Relaxed surfaces of TiVGe (P4/nmm)

Miller indices refer to the conventional cell with roughly a = 3.6 Å, c = 7.0 Å. A slab's termination, or an adsorbate's site, needn't be the most stable one. Unless it was free, the lattice is the bulk crystal's, which may come from another functional.

A (001) slab (4 Ge, 4 Ti and 4 V atoms), relaxed in r2SCAN:
12
Lattice="3.5747 0 0 0 3.5747 0 0 0 26.8507" pbc="T T F"
Ti 2.681 2.681 7.638
Ge 0.894 0.894 7.9
V 2.681 0.894 9.869
V 0.894 2.681 9.869
Ge 2.681 2.681 11.753
Ti 0.894 0.894 12.474
Ti 2.681 2.681 14.377
Ge 0.894 0.894 15.097
V 2.681 0.894 16.982
V 0.894 2.681 16.982
Ge 2.681 2.681 18.951
Ti 0.894 0.894 19.213

A (111) slab (20 Ge, 20 Ti and 20 V atoms, net moment 1 μB), relaxed in r2SCAN:
60
Lattice="5.0554 0 0 0 14.9722 0 0 0 25.3364" pbc="T T F"
Ge 4.994 1.393 7.199
Ge 2.589 8.879 7.199
Ti 2.482 1.915 7.748
Ti 0.046 9.402 7.748
V 3.922 6.71 7.939
V 3.661 14.196 7.939
V 1.317 6.754 7.981
V 1.211 14.24 7.981
Ge 2.529 4.492 8.223
Ge 5.054 11.978 8.223
Ti 0.003 3.775 8.318
Ti 2.524 11.261 8.318
Ge 2.516 0.487 9.831
Ge 0.011 7.973 9.831
Ti 5.043 1.131 9.92
Ti 2.54 8.618 9.92
V 1.242 5.761 10.265
V 3.75 5.776 10.266
V 1.285 13.247 10.265
V 3.833 13.262 10.266
Ti 2.495 3.007 10.565
Ti 0.032 10.493 10.565
Ge 5.023 3.592 10.856
Ge 2.56 11.079 10.856
Ge 2.505 7.105 12.109
Ge 0.022 14.591 12.109
Ti 2.547 0.268 12.377
Ti 5.036 7.754 12.377
V 1.228 4.926 12.668
V 3.758 4.926 12.668
V 1.299 12.412 12.668
V 3.825 12.412 12.668
Ti 5.036 2.097 12.959
Ti 2.547 9.583 12.959
Ge 2.505 2.746 13.227
Ge 0.022 10.232 13.227
Ge 5.023 6.259 14.48
Ge 2.56 13.745 14.48
Ti 2.495 6.844 14.772
Ti 0.032 14.33 14.772
V 1.242 4.09 15.072
V 3.75 4.076 15.071
V 1.285 11.576 15.072
V 3.833 11.562 15.071
Ti 2.54 1.234 15.417
Ti 5.043 8.72 15.417
Ge 0.011 1.878 15.505
Ge 2.516 9.364 15.505
Ti 0.003 6.076 17.019
Ti 2.524 13.562 17.019
Ge 2.529 5.359 17.113
Ge 5.054 12.845 17.113
V 1.317 3.098 17.355
V 3.922 3.141 17.397
V 1.211 10.584 17.355
V 3.661 10.628 17.397
Ti 0.046 0.45 17.589
Ti 2.482 7.936 17.589
Ge 2.589 0.973 18.137
Ge 4.994 8.459 18.137

A (110) slab (20 Ge, 20 Ti and 20 V atoms, net moment 1.3 μB), relaxed in r2SCAN with the first 24 atoms held:
60
Lattice="5.0554 0 0 0 14.0929 0 0 0 26.0746" pbc="T T F"
Ge 0 1.866 11.142
Ti 2.528 2.552 11.142
Ti 0 4.494 11.142
Ge 2.528 5.181 11.142
Ge 0 8.912 11.142
Ti 2.528 9.599 11.142
Ti 0 11.541 11.142
Ge 2.528 12.227 11.142
V 1.264 0 12.405
V 3.792 0 12.405
V 1.264 7.046 12.405
V 3.792 7.046 12.405
Ge 2.528 1.866 13.669
Ti 0 2.552 13.669
Ti 2.528 4.494 13.669
Ge 0 5.181 13.669
Ge 2.528 8.912 13.669
Ti 0 9.599 13.669
Ti 2.528 11.541 13.669
Ge 0 12.227 13.669
V 1.264 0 14.933
V 3.792 0 14.933
V 1.264 7.046 14.933
V 3.792 7.046 14.933
V 1.264 0 7.442
V 3.792 0 7.443
V 1.264 7.046 7.443
V 3.792 7.046 7.442
Ge 2.526 1.999 8.392
Ge 5.054 5.048 8.392
Ge 2.529 9.045 8.392
Ge 0.001 12.094 8.392
Ti 5.054 2.461 8.692
Ti 2.526 4.585 8.692
Ti 0.001 9.507 8.692
Ti 2.529 11.632 8.692
V 1.264 0 9.858
V 3.792 0 9.857
V 1.264 7.046 9.857
V 3.792 7.046 9.858
Ge 5.054 1.843 16.175
Ti 2.526 2.563 16.206
Ti 5.053 4.484 16.206
Ge 2.526 5.203 16.175
Ge 0.001 8.89 16.175
Ti 2.53 9.609 16.206
Ti 0.002 11.53 16.206
Ge 2.529 12.25 16.175
V 1.264 0 17.521
V 3.792 0 17.547
V 1.264 7.046 17.547
V 3.792 7.046 17.521
Ti 0.004 2.614 18.568
Ti 2.532 4.432 18.568
Ti 5.051 9.661 18.568
Ti 2.524 11.479 18.568
Ge 2.52 1.841 18.849
Ge 5.048 5.205 18.849
Ge 2.536 8.888 18.849
Ge 0.008 12.252 18.849

A (112) slab (20 Ge, 20 Ti and 20 V atoms), relaxed in r2SCAN:
60
Lattice="5.0554 0 0 0 17.3447 0 0 0 23.8369" pbc="T T F"
Ge 2.528 6.532 7.541
Ge 2.528 15.205 7.541
Ti 0 6.092 7.563
Ti 0 14.764 7.563
Ge 2.528 2.335 7.73
Ge 2.528 11.007 7.73
V 1.233 0.085 7.887
V 3.822 0.085 7.887
V 1.233 8.757 7.887
V 3.822 8.757 7.887
Ti 0 2.721 8.406
Ti 0 11.393 8.406
Ti 2.528 4.418 9.316
Ti 2.528 13.09 9.316
Ge 0 4.922 9.79
V 1.262 7.209 9.847
V 3.793 7.209 9.847
Ge 0 13.594 9.79
V 1.262 15.881 9.847
V 3.793 15.881 9.847
Ge 0 0.78 10.015
Ge 0 9.452 10.015
Ti 2.528 1.35 10.306
Ti 2.528 10.022 10.306
Ti 0 2.944 11.437
Ti 0 11.616 11.437
Ge 2.528 3.485 11.844
Ge 2.528 12.157 11.844
V 1.261 5.725 11.918
V 3.794 5.725 11.918
V 1.261 14.398 11.918
V 3.794 14.398 11.918
Ge 2.528 7.966 11.993
Ge 2.528 16.638 11.993
Ti 0 8.507 12.4
Ti 0 17.18 12.4
Ti 2.528 1.429 13.531
Ti 2.528 10.101 13.531
Ge 0 1.998 13.822
Ge 0 10.671 13.822
V 1.262 4.242 13.989
V 3.793 4.242 13.989
Ge 0 6.529 14.047
V 1.262 12.915 13.989
V 3.793 12.915 13.989
Ge 0 15.201 14.047
Ti 2.528 7.033 14.521
Ti 2.528 15.705 14.521
Ti 0 0.058 15.431
Ti 0 8.73 15.431
V 1.233 2.693 15.95
V 3.822 2.693 15.95
V 1.233 11.366 15.95
V 3.822 11.366 15.95
Ge 2.528 0.443 16.106
Ge 2.528 9.116 16.106
Ge 2.528 4.918 16.296
Ti 0 5.359 16.274
Ge 2.528 13.591 16.296
Ti 0 14.031 16.274
